Relaxed structures from a DFT study of an O vacancy near the interface of monoclinic ZrO2(001) on amorphous SiO2

They can include metastable forms and reference structures, such as a clean host or a free molecule. Learned potentials proposed many of the starting structures, and made any amorphous part.

A periodic cell (O177Si39Zr50, charge +2), relaxed in r2SCAN:
266
Lattice="11.5549 0 0 0.1303 11.6515 0 0 0 26.6745" pbc="T T T"
O 0.577 4.119 0.023
O 3.486 11.41 0.048
O 10.608 1.858 0.077
O 2.923 8.709 0.061
O 8.049 8.94 0.105
O 1.208 6.806 0.192
O 6.193 4.191 0.264
O 2.811 2.288 0.476
O 0.62 9.387 0.466
O 7.518 0.277 0.599
O 9.786 5.336 0.56
Zr 5.748 11.489 0.631
O 5.525 7.073 0.731
Zr 3.597 6.832 0.938
Zr 10.112 9.086 0.964
Zr 0.816 2.252 1.203
Zr 7.822 4.537 1.173
Zr 9.209 0.794 1.367
Zr 4.766 3.217 1.35
Zr 2.444 10.181 1.518
Zr 0.175 5.632 1.565
Zr 6.902 8.055 1.643
O 1.22 0.318 1.778
O 8.379 2.722 1.78
O 3.672 4.941 1.765
O 5.934 9.814 1.885
O 10.783 7.435 2.029
O 5.523 1.479 2.354
O 7.824 6.217 2.433
O 10.221 10.79 2.41
O 0.939 3.811 2.535
O 3.327 8.446 2.563
O 10.923 1.76 2.739
O 8.715 8.732 2.733
O 6.355 4.062 2.792
O 1.738 6.323 2.838
O 3.911 11.06 2.765
O 3.551 2.865 3.216
O 10.444 5.167 3.241
O 8.198 0.562 3.273
O 1.26 9.813 3.264
O 5.93 7.635 3.477
Zr 7.203 2.319 3.648
Zr 0.229 0.003 3.658
Zr 2.667 4.652 3.71
Zr 9.608 7.028 3.709
Zr 4.894 9.43 3.734
Zr 4.014 1.066 4
Zr 10.978 3.386 4.127
Zr 6.388 5.738 4.131
Zr 1.802 8.011 4.12
Zr 8.759 10.399 4.085
O 1.967 0.781 4.438
O 8.956 3.047 4.493
O 4.381 5.402 4.522
O 6.736 10.094 4.48
O 11.346 7.589 4.623
O 5.906 1.327 5.03
O 1.322 3.667 5.12
O 8.282 5.978 5.093
O 10.642 10.637 5.08
O 3.68 8.322 5.174
O 11.258 1.475 5.367
O 6.672 3.8 5.359
O 9.061 8.451 5.418
O 4.427 10.815 5.356
O 2.109 6.125 5.466
O 3.622 2.105 5.914
O 1.383 9.077 5.936
O 8.359 11.418 5.945
O 10.597 4.439 5.964
O 6.022 6.671 6.058
Zr 1.611 1.76 6.301
Zr 8.581 4.064 6.295
Zr 6.347 11.057 6.3
Zr 3.986 6.414 6.397
Zr 10.966 8.685 6.384
Zr 9.995 0.407 6.722
Zr 5.372 2.768 6.681
Zr 3.143 9.758 6.738
Zr 0.772 5.128 6.8
Zr 7.776 7.414 6.766
O 6.795 9.206 7.141
O 2.172 11.558 7.091
O 9.089 2.248 7.169
O 4.486 4.608 7.24
O 11.429 6.93 7.322
O 6.24 1.074 7.668
O 8.646 5.704 7.724
O 10.972 10.358 7.735
O 1.68 3.429 7.761
O 4.033 8.051 7.806
O 7.104 3.606 7.929
O 0.118 1.315 8.01
O 4.836 10.611 7.957
O 2.502 5.971 8.111
O 9.429 8.242 8.137
O 2.002 9.392 8.537
O 8.898 0.068 8.576
O 4.314 2.478 8.57
O 11.201 4.763 8.67
O 6.712 7.082 8.725
Zr 8.009 1.865 8.929
Zr 1.087 11.234 8.937
Zr 3.34 4.226 8.999
Zr 5.75 8.883 8.96
Zr 7.167 5.163 9.24
Zr 10.283 6.577 9.164
Zr 4.718 0.617 9.279
Zr 0.131 2.944 9.417
Zr 2.533 7.67 9.422
Zr 9.476 9.899 9.434
O 2.701 0.287 9.705
O 7.465 9.631 9.778
O 9.693 2.479 9.952
O 5.229 5.038 10.044
O 0.553 7.181 9.979
O 6.603 0.858 10.275
O 1.999 3.2 10.361
O 8.86 5.444 10.366
O 11.383 10.22 10.376
O 7.329 3.346 10.511
O 4.461 7.779 10.478
O 5.153 10.319 10.537
O 0.406 1.013 10.658
O 2.833 5.609 10.717
O 9.854 8.037 10.906
O 4.322 1.646 11.105
O 2.159 8.946 11.133
O 9.007 11.084 11.199
O 11.297 4.007 11.301
Zr 2.315 1.227 11.581
Zr 9.223 3.79 11.634
Zr 7.036 10.668 11.596
Zr 4.496 5.986 11.687
Zr 0.239 8.351 11.699
Zr 6.135 2.284 11.798
Zr 10.637 0.008 11.955
Zr 3.907 9.567 11.984
Zr 1.484 4.602 12.143
O 2.989 11.219 12.381
O 7.42 8.941 12.454
O 4.989 3.941 12.55
O 1.494 6.928 12.593
O 7.208 0.749 12.914
O 9.664 1.649 12.901
O 2.545 2.908 12.93
O 10.666 9.739 12.854
O 7.628 3.151 13.057
O 3.97 7.783 13.103
O 5.454 10.688 13.124
O 9.557 4.823 13.246
Zr 9.107 8.316 13.201
O 0.637 0.551 13.254
O 3.26 5.457 13.374
O 10.736 7.075 13.473
Si 4.004 3.154 13.621
O 4.789 1.663 13.661
Si 8.251 1.785 13.694
Si 2.679 6.948 13.696
O 0.556 4.798 13.834
Si 10.702 5.535 14.113
Si 5.041 0.124 14.294
O 1.491 9.86 14.337
O 8.249 7.041 14.528
Si 0.816 11.362 14.616
O 3.907 3.601 15.122
O 3.9 11.219 15.081
O 2.23 7.462 15.158
O 10.854 11.12 15.186
O 8.172 1.749 15.314
O 9.177 9.103 15.437
O 6.138 0.277 15.454
O 10.455 5.321 15.7
Si 1.623 8.883 15.658
O 1.503 0.364 15.852
Si 8.402 7.68 15.986
O 0.116 8.813 16.238
Si 10.449 9.881 16.15
Si 6.885 1.43 16.306
Si 2.965 11.233 16.385
O 5.979 2.771 16.51
Si 4.598 3.64 16.574
O 6.983 7.951 16.634
O 2.578 9.677 16.705
O 4.786 5.211 16.884
O 9.318 7.033 17.149
Si 10.452 5.859 17.219
O 3.478 0.357 17.626
O 3.5 3.01 17.564
O 0.344 6.475 17.579
O 10.024 10.379 17.59
O 7.228 0.811 17.755
O 4.721 7.772 17.765
Si 6.205 8.421 17.966
O 6.413 10.012 17.982
Si 4.33 6.216 18.078
Si 3.086 1.725 18.435
O 10.136 4.773 18.4
O 2.767 6.093 18.389
O 1.508 1.687 18.73
Si 7.064 11.243 18.817
Si 1.28 6.415 18.898
Si 10.064 10.742 19.172
O 5.196 5.721 19.343
O 10.807 0.423 19.402
O 6.777 7.827 19.366
O 8.488 10.912 19.542
O 1.245 7.834 19.643
O 3.972 1.8 19.763
Si 0.381 1.479 19.882
Si 10.857 4.433 19.85
O 0.701 5.259 19.87
O 5.931 11.541 19.918
O 10.799 9.547 19.982
O 11.162 2.872 20.062
Si 6.305 6.518 20.199
O 7.567 5.565 20.452
Si 0.691 9.039 20.537
O 1.812 10.222 20.488
Si 4.807 0.842 20.755
O 9.941 4.862 21.114
O 1.145 0.984 21.241
O 3.661 0.024 21.595
O 5.833 1.76 21.584
O 5.588 6.889 21.612
Si 2.193 11.332 21.625
Si 8.452 5.024 21.693
O 5.321 4.267 22.051
O 0.524 8.584 22.086
O 7.822 3.592 22.2
Si 6.306 3.038 22.429
Si 5.122 5.754 22.669
O 8.401 6.154 22.876
O 1.729 10.691 23.064
O 3.611 5.869 23.165
Si 0.762 9.413 23.454
O 6.105 2.526 23.962
O 6.058 5.869 23.989
O 10.898 9.892 24.04
Si 7.468 6.61 24.134
O 7.242 8.192 24.342
O 10.227 0.7 24.374
O 11.371 2.994 24.443
O 1.705 4.764 24.376
O 8.39 10.483 24.537
O 3.569 1.431 24.61
Si 3.232 5.198 24.596
O 1.368 8.458 24.615
O 10.768 5.501 24.81
Si 4.832 2.447 24.931
Si 9.914 10.861 24.851
O 4.129 3.894 24.981
Si 0.343 4.385 25.089
Si 11.208 1.618 25.23
Si 7.391 9.476 25.331
O 8.201 6.042 25.486
O 1.148 1.056 25.69
O 6.044 10.254 25.746
O 3.481 6.229 25.768
Si 9.784 6.233 25.856
Si 2.783 1.085 25.989
O 10.229 7.749 26.068
Si 1.422 8.284 26.214
O 5.262 1.84 26.395
O 10.068 10.866 26.476

A periodic cell (O177Si39Zr50), relaxed in r2SCAN:
266
Lattice="11.5549 0 0 0.1303 11.6515 0 0 0 26.6745" pbc="T T T"
O 0.567 4.128 0.03
O 3.482 11.418 0.046
O 10.604 1.867 0.086
O 2.903 8.715 0.073
O 8.034 8.937 0.105
O 1.186 6.809 0.184
O 6.205 4.198 0.269
O 2.794 2.297 0.473
O 9.773 5.349 0.55
O 0.601 9.396 0.476
O 7.509 0.29 0.596
Zr 5.738 11.503 0.665
O 5.489 7.081 0.761
Zr 3.559 6.834 0.974
Zr 10.095 9.094 0.983
Zr 0.805 2.261 1.226
Zr 7.823 4.54 1.196
Zr 9.197 0.803 1.386
Zr 4.773 3.224 1.369
Zr 2.438 10.192 1.536
Zr 0.157 5.639 1.58
O 3.655 4.928 1.741
Zr 6.884 8.056 1.66
O 1.213 0.33 1.773
O 8.388 2.731 1.791
O 5.935 9.826 1.887
O 10.763 7.44 2.021
O 5.513 1.473 2.348
O 7.81 6.223 2.438
O 10.209 10.793 2.406
O 0.922 3.822 2.54
O 3.325 8.456 2.566
O 10.912 1.764 2.749
O 8.704 8.738 2.736
O 6.35 4.058 2.8
O 1.749 6.34 2.8
O 3.91 11.067 2.761
O 3.554 2.878 3.219
O 10.428 5.179 3.239
O 8.19 0.572 3.271
O 1.253 9.825 3.26
O 5.938 7.66 3.49
Zr 0.223 0.017 3.677
Zr 7.21 2.335 3.688
Zr 2.653 4.663 3.716
Zr 9.595 7.044 3.733
Zr 4.892 9.447 3.755
Zr 4.007 1.078 4.021
Zr 1.797 8.019 4.131
Zr 8.752 10.41 4.105
Zr 10.952 3.398 4.16
Zr 6.382 5.748 4.152
O 1.959 0.784 4.426
O 8.938 3.054 4.522
O 4.37 5.447 4.468
O 6.731 10.111 4.48
O 11.338 7.609 4.604
O 5.906 1.352 5.032
O 1.314 3.682 5.107
O 8.28 5.999 5.101
O 10.636 10.663 5.075
O 3.672 8.341 5.168
O 11.259 1.496 5.375
O 6.666 3.832 5.372
O 2.095 6.14 5.419
O 9.061 8.47 5.422
O 4.428 10.828 5.359
O 3.616 2.08 5.904
O 1.375 9.084 5.928
O 8.354 11.45 5.934
O 10.576 4.454 5.963
O 6.009 6.675 6.052
Zr 1.613 1.76 6.327
Zr 6.343 11.07 6.323
Zr 8.545 4.107 6.371
Zr 3.967 6.417 6.39
Zr 10.96 8.692 6.405
Zr 9.988 0.439 6.741
Zr 5.369 2.786 6.713
Zr 0.766 5.126 6.796
Zr 7.766 7.418 6.796
Zr 3.135 9.755 6.763
O 4.386 4.574 7.128
O 6.815 9.241 7.148
O 2.165 11.554 7.093
O 9.102 2.292 7.192
O 11.419 6.936 7.293
O 6.242 1.069 7.674
O 1.627 3.405 7.724
O 8.657 5.743 7.739
O 10.96 10.377 7.719
O 4.032 8.044 7.793
O 0.108 1.292 8.026
O 7.065 3.628 7.97
O 2.467 5.989 8.048
O 4.825 10.611 7.961
O 9.435 8.268 8.155
O 4.269 2.446 8.536
O 1.996 9.377 8.533
O 8.871 0.092 8.553
O 11.227 4.769 8.654
O 6.692 7.125 8.675
Zr 7.986 1.938 8.951
Zr 3.316 4.24 8.992
Zr 5.741 8.901 8.98
Zr 1.089 11.213 8.959
Zr 10.277 6.565 9.165
Zr 4.721 0.633 9.291
Zr 0.115 2.943 9.428
Zr 7.086 5.277 9.432
Zr 2.541 7.621 9.438
Zr 9.452 9.96 9.409
O 2.703 0.27 9.71
O 5.088 4.918 9.817
O 7.47 9.616 9.814
O 9.699 2.475 9.978
O 0.544 7.197 9.98
O 6.612 0.877 10.276
O 2.002 3.166 10.34
O 8.993 5.406 10.339
O 4.447 7.821 10.434
O 11.351 10.187 10.355
O 7.353 3.334 10.529
O 2.836 5.618 10.622
O 5.168 10.339 10.55
O 0.41 0.979 10.672
O 9.844 7.94 11.003
O 4.337 1.64 11.107
O 2.154 8.969 11.13
O 9.01 11.127 11.173
O 11.335 4.009 11.292
Zr 2.325 1.232 11.582
Zr 9.238 3.853 11.641
Zr 4.719 6.004 11.591
Zr 7.04 10.7 11.614
Zr 0.273 8.325 11.725
Zr 6.159 2.306 11.816
Zr 3.908 9.569 11.976
Zr 10.768 11.628 11.969
Zr 1.561 4.631 12.067
O 2.984 11.222 12.385
O 5.038 3.935 12.518
O 1.568 6.903 12.548
O 7.447 9.047 12.56
O 10.646 9.7 12.83
O 7.212 0.757 12.938
O 2.568 2.921 12.904
O 9.698 1.582 12.966
O 7.685 3.151 13.084
O 4.022 7.812 13.096
Zr 9.107 8.184 13.072
O 5.433 10.727 13.125
O 9.642 4.877 13.249
O 0.642 0.536 13.279
O 3.353 5.418 13.358
Si 4.011 3.232 13.593
Si 2.771 6.904 13.641
O 10.851 7.114 13.598
O 4.803 1.714 13.666
Si 8.278 1.773 13.708
O 0.653 4.8 13.803
Si 10.817 5.538 14.119
Si 5.023 0.174 14.277
O 1.497 9.834 14.314
O 8.245 6.982 14.49
Si 0.803 11.325 14.618
O 3.92 3.598 15.125
O 2.273 7.424 15.106
O 3.864 11.302 15.065
O 10.842 11.058 15.174
O 8.175 1.732 15.336
O 6.106 0.281 15.466
O 9.191 9.038 15.467
Si 1.658 8.834 15.61
O 10.56 5.252 15.707
O 1.452 0.296 15.901
Si 8.407 7.624 15.938
Si 10.468 9.81 16.136
O 0.166 8.776 16.236
Si 6.882 1.417 16.304
Si 2.954 11.204 16.373
O 5.99 2.763 16.543
Si 4.602 3.618 16.568
O 6.992 7.904 16.619
O 2.634 9.626 16.651
O 4.789 5.184 16.908
O 9.289 6.931 17.114
Si 10.462 5.808 17.206
O 3.45 0.305 17.644
O 3.499 2.973 17.552
O 0.316 6.48 17.625
O 10.079 10.331 17.589
O 7.229 0.787 17.757
O 4.727 7.748 17.766
Si 6.22 8.385 17.941
O 6.423 9.978 17.979
Si 4.321 6.199 18.081
Si 3.085 1.692 18.424
O 10.156 4.719 18.398
O 2.757 6.079 18.391
O 1.509 1.687 18.74
Si 7.077 11.212 18.804
Si 1.275 6.398 18.917
Si 10.086 10.711 19.157
O 10.816 0.401 19.41
O 5.168 5.71 19.364
O 6.782 7.798 19.355
O 8.507 10.879 19.523
O 3.981 1.769 19.749
O 1.264 7.806 19.686
Si 0.386 1.46 19.888
Si 10.859 4.407 19.855
O 0.703 5.233 19.889
O 5.956 11.515 19.924
O 10.815 9.53 19.997
O 11.164 2.848 20.095
Si 6.295 6.503 20.195
O 7.551 5.539 20.445
O 1.83 10.202 20.498
Si 0.703 9.024 20.555
Si 4.824 0.824 20.744
O 9.93 4.848 21.108
O 1.161 0.965 21.243
O 3.68 0.009 21.594
O 5.84 1.763 21.566
O 5.59 6.885 21.613
Si 2.211 11.319 21.63
Si 8.443 5.021 21.69
O 5.308 4.266 22.056
O 0.528 8.583 22.105
O 7.811 3.595 22.213
Si 6.293 3.037 22.432
Si 5.116 5.755 22.675
O 8.391 6.172 22.852
O 1.747 10.686 23.07
O 3.609 5.883 23.174
Si 0.762 9.423 23.469
O 6.086 2.515 23.956
O 6.064 5.872 23.984
O 10.897 9.923 24.029
Si 7.467 6.63 24.123
O 7.225 8.208 24.333
O 10.209 0.718 24.384
O 1.704 4.766 24.382
O 11.367 3.003 24.452
O 8.385 10.483 24.535
O 3.553 1.447 24.614
Si 3.228 5.217 24.613
O 1.357 8.47 24.628
O 10.77 5.513 24.808
Si 4.819 2.456 24.941
Si 9.905 10.873 24.859
O 4.135 3.913 24.971
Si 0.34 4.394 25.101
Si 11.2 1.626 25.242
Si 7.377 9.488 25.341
O 8.207 6.061 25.461
O 1.138 1.046 25.676
O 3.471 6.249 25.777
O 6.037 10.272 25.75
Si 9.784 6.252 25.853
Si 2.769 1.091 25.997
O 10.223 7.769 26.055
Si 1.403 8.293 26.231
O 5.253 1.856 26.398
O 10.059 10.871 26.477

A periodic cell (O177Si39Zr50, charge +1, net moment 1 μB), relaxed in r2SCAN:
266
Lattice="11.5549 0 0 0.1303 11.6515 0 0 0 26.6745" pbc="T T T"
O 0.559 4.114 0.046
O 10.598 1.848 0.098
O 2.911 8.701 0.084
O 8.028 8.914 0.11
O 3.48 11.406 0.064
O 1.194 6.799 0.202
O 6.207 4.184 0.301
O 2.803 2.284 0.496
O 0.608 9.378 0.487
O 7.511 0.263 0.621
O 9.756 5.341 0.551
Zr 5.74 11.48 0.655
O 5.499 7.054 0.774
Zr 3.568 6.816 0.97
Zr 10.096 9.076 0.977
Zr 0.805 2.245 1.229
Zr 7.828 4.521 1.223
Zr 9.201 0.785 1.393
Zr 4.768 3.205 1.378
Zr 2.437 10.173 1.541
Zr 0.153 5.627 1.583
Zr 6.885 8.041 1.667
O 1.21 0.31 1.789
O 8.38 2.709 1.815
O 3.659 4.919 1.774
O 5.92 9.8 1.897
O 10.759 7.422 2.037
O 5.513 1.462 2.373
O 10.207 10.779 2.415
O 7.813 6.206 2.472
O 0.921 3.805 2.556
O 3.319 8.433 2.583
O 8.7 8.723 2.741
O 10.911 1.751 2.758
O 6.349 4.044 2.834
O 1.733 6.314 2.836
O 3.902 11.047 2.784
O 3.545 2.856 3.236
O 10.417 5.155 3.248
O 8.192 0.554 3.297
O 1.25 9.803 3.275
O 5.933 7.631 3.513
Zr 7.198 2.308 3.698
Zr 2.654 4.641 3.729
Zr 9.585 7.021 3.732
Zr 0.349 11.646 3.675
Zr 4.884 9.419 3.763
Zr 4.005 1.055 4.028
Zr 1.793 7.999 4.139
Zr 8.743 10.386 4.102
Zr 10.952 3.38 4.159
Zr 6.375 5.727 4.177
O 1.954 0.77 4.444
O 8.937 3.042 4.534
O 4.367 5.405 4.523
O 6.721 10.095 4.491
O 11.332 7.582 4.62
O 5.896 1.317 5.058
O 1.307 3.659 5.134
O 8.278 5.969 5.144
O 10.625 10.632 5.074
O 3.67 8.307 5.191
O 11.246 1.47 5.376
O 6.663 3.792 5.411
O 9.04 8.439 5.421
O 4.419 10.8 5.379
O 2.092 6.112 5.469
O 3.609 2.084 5.925
O 1.371 9.063 5.942
O 10.578 4.43 5.989
O 8.346 11.398 5.965
O 6.008 6.637 6.098
Zr 1.601 1.744 6.323
Zr 6.335 11.033 6.332
Zr 8.555 4.068 6.365
Zr 3.965 6.395 6.427
Zr 10.947 8.68 6.386
Zr 9.981 0.413 6.731
Zr 5.351 2.752 6.727
Zr 0.771 5.103 6.82
Zr 7.765 7.395 6.813
Zr 3.133 9.729 6.769
O 6.769 9.174 7.143
O 2.171 11.541 7.095
O 9.058 2.251 7.193
O 4.431 4.57 7.22
O 11.422 6.915 7.318
O 6.242 1.052 7.701
O 10.953 10.361 7.693
O 1.644 3.398 7.769
O 8.635 5.681 7.82
O 4.024 8.023 7.822
O 0.102 1.297 8.007
O 7.067 3.618 8.016
O 4.826 10.589 7.984
O 2.478 5.949 8.118
O 9.428 8.239 8.11
O 1.996 9.366 8.548
O 8.896 0.086 8.585
O 4.284 2.436 8.581
O 11.183 4.743 8.689
O 6.707 7.075 8.765
Zr 1.093 11.212 8.938
Zr 7.966 1.866 8.958
Zr 3.346 4.222 9.038
Zr 5.715 8.867 9.001
Zr 10.307 6.575 9.145
Zr 4.726 0.59 9.328
Zr 0.136 2.921 9.426
Zr 7.121 5.192 9.389
Zr 9.459 9.917 9.399
Zr 2.504 7.634 9.483
O 2.717 0.23 9.74
O 7.451 9.642 9.743
O 9.685 2.462 9.966
O 5.148 4.954 9.976
O 0.539 7.154 9.991
O 6.62 0.824 10.319
O 11.343 10.217 10.273
O 1.991 3.199 10.377
O 4.44 7.766 10.483
O 0.444 1.002 10.622
O 7.367 3.315 10.586
O 8.844 5.541 10.579
O 5.175 10.286 10.583
O 2.841 5.606 10.731
O 9.809 7.994 10.835
O 4.329 1.647 11.12
O 2.132 8.93 11.171
O 9.02 10.997 11.231
O 11.279 3.955 11.325
Zr 2.312 1.203 11.61
Zr 9.234 3.656 11.683
Zr 4.587 5.965 11.741
Zr 7.103 10.498 11.669
Zr 0.156 8.357 11.785
Zr 6.148 2.199 11.852
Zr 10.809 11.64 11.918
Zr 3.885 9.533 11.994
Zr 1.511 4.604 12.127
O 7.415 8.646 12.271
O 3.068 11.231 12.424
Zr 8.619 7.099 12.471
O 5.007 3.886 12.585
O 1.463 6.932 12.647
O 11.047 9.917 12.781
O 9.677 1.681 12.901
O 2.547 2.901 12.934
O 7.248 0.678 12.953
O 7.642 3.098 13.122
O 3.988 7.749 13.108
O 0.698 0.63 13.22
O 9.412 5.006 13.187
O 5.518 10.588 13.171
O 10.6 7.125 13.301
O 3.251 5.437 13.392
Si 4.01 3.091 13.63
O 4.78 1.582 13.671
Si 8.272 1.721 13.734
Si 2.684 6.937 13.705
O 0.447 4.808 13.756
Si 10.657 5.622 14.058
Si 5.054 0.038 14.318
O 1.575 9.885 14.335
O 8.212 7.073 14.449
Si 0.84 11.371 14.55
O 3.903 3.526 15.135
O 3.945 11.092 15.125
O 10.88 11.138 15.123
O 2.246 7.468 15.168
O 8.2 1.699 15.355
O 6.142 0.256 15.474
O 10.464 5.412 15.645
Si 1.589 8.883 15.634
O 9.037 9.258 15.661
O 1.544 0.39 15.783
Si 8.351 7.784 15.883
O 11.6 8.775 16.082
Si 10.431 9.921 16.116
Si 6.891 1.398 16.326
Si 2.939 11.198 16.373
O 5.993 2.749 16.526
O 6.885 7.911 16.526
Si 4.598 3.599 16.581
O 2.47 9.676 16.751
O 4.763 5.178 16.865
O 9.204 7.034 17.07
Si 10.383 5.934 17.177
O 3.465 0.32 17.613
O 3.508 2.977 17.587
O 0.244 6.594 17.596
O 10.318 10.522 17.591
O 4.664 7.751 17.727
O 7.218 0.778 17.779
Si 6.168 8.374 17.885
Si 4.264 6.199 18.03
O 6.394 9.966 17.965
O 10.122 4.795 18.336
O 2.689 6.079 18.285
Si 3.093 1.676 18.437
O 1.518 1.642 18.76
Si 7.08 11.174 18.803
Si 1.241 6.47 18.862
Si 10.134 10.752 19.17
O 5.081 5.705 19.333
O 6.734 7.757 19.287
O 8.531 10.819 19.456
O 10.784 0.453 19.574
O 1.323 7.868 19.646
O 4.008 1.73 19.748
Si 10.834 4.465 19.793
O 0.652 5.328 19.846
Si 0.401 1.504 19.934
O 11.209 2.922 20.037
O 10.839 9.539 19.988
O 5.985 11.475 19.951
Si 6.234 6.481 20.148
O 7.483 5.507 20.41
Si 0.735 9.059 20.542
O 1.829 10.268 20.509
Si 4.849 0.796 20.755
O 9.886 4.866 21.045
O 1.198 1.039 21.291
O 3.698 0.014 21.628
O 5.864 1.746 21.566
Si 8.408 5.026 21.645
O 5.549 6.865 21.578
Si 2.22 11.363 21.657
O 5.29 4.242 22.057
O 0.571 8.594 22.092
O 7.805 3.603 22.209
Si 6.294 3.026 22.429
Si 5.102 5.74 22.655
O 8.373 6.185 22.802
O 1.743 10.71 23.089
O 3.602 5.859 23.182
Si 0.778 9.425 23.464
O 6.09 2.502 23.958
O 6.059 5.872 23.958
O 10.902 9.897 24.032
Si 7.466 6.624 24.087
O 7.222 8.2 24.325
O 10.22 0.696 24.392
O 1.718 4.728 24.408
O 11.356 2.991 24.467
O 8.389 10.47 24.547
O 3.558 1.436 24.631
Si 3.239 5.192 24.62
O 1.368 8.47 24.633
O 10.787 5.508 24.818
Si 4.831 2.44 24.947
Si 9.913 10.85 24.859
O 4.151 3.898 25.005
Si 0.343 4.378 25.111
Si 11.198 1.612 25.251
Si 7.38 9.468 25.338
O 8.215 6.049 25.421
O 1.14 1.052 25.706
O 3.475 6.229 25.787
Si 9.777 6.237 25.844
O 6.04 10.254 25.757
Si 2.774 1.083 26.011
O 10.225 7.751 26.068
Si 1.411 8.28 26.232
O 5.263 1.836 26.41
O 10.062 10.85 26.483
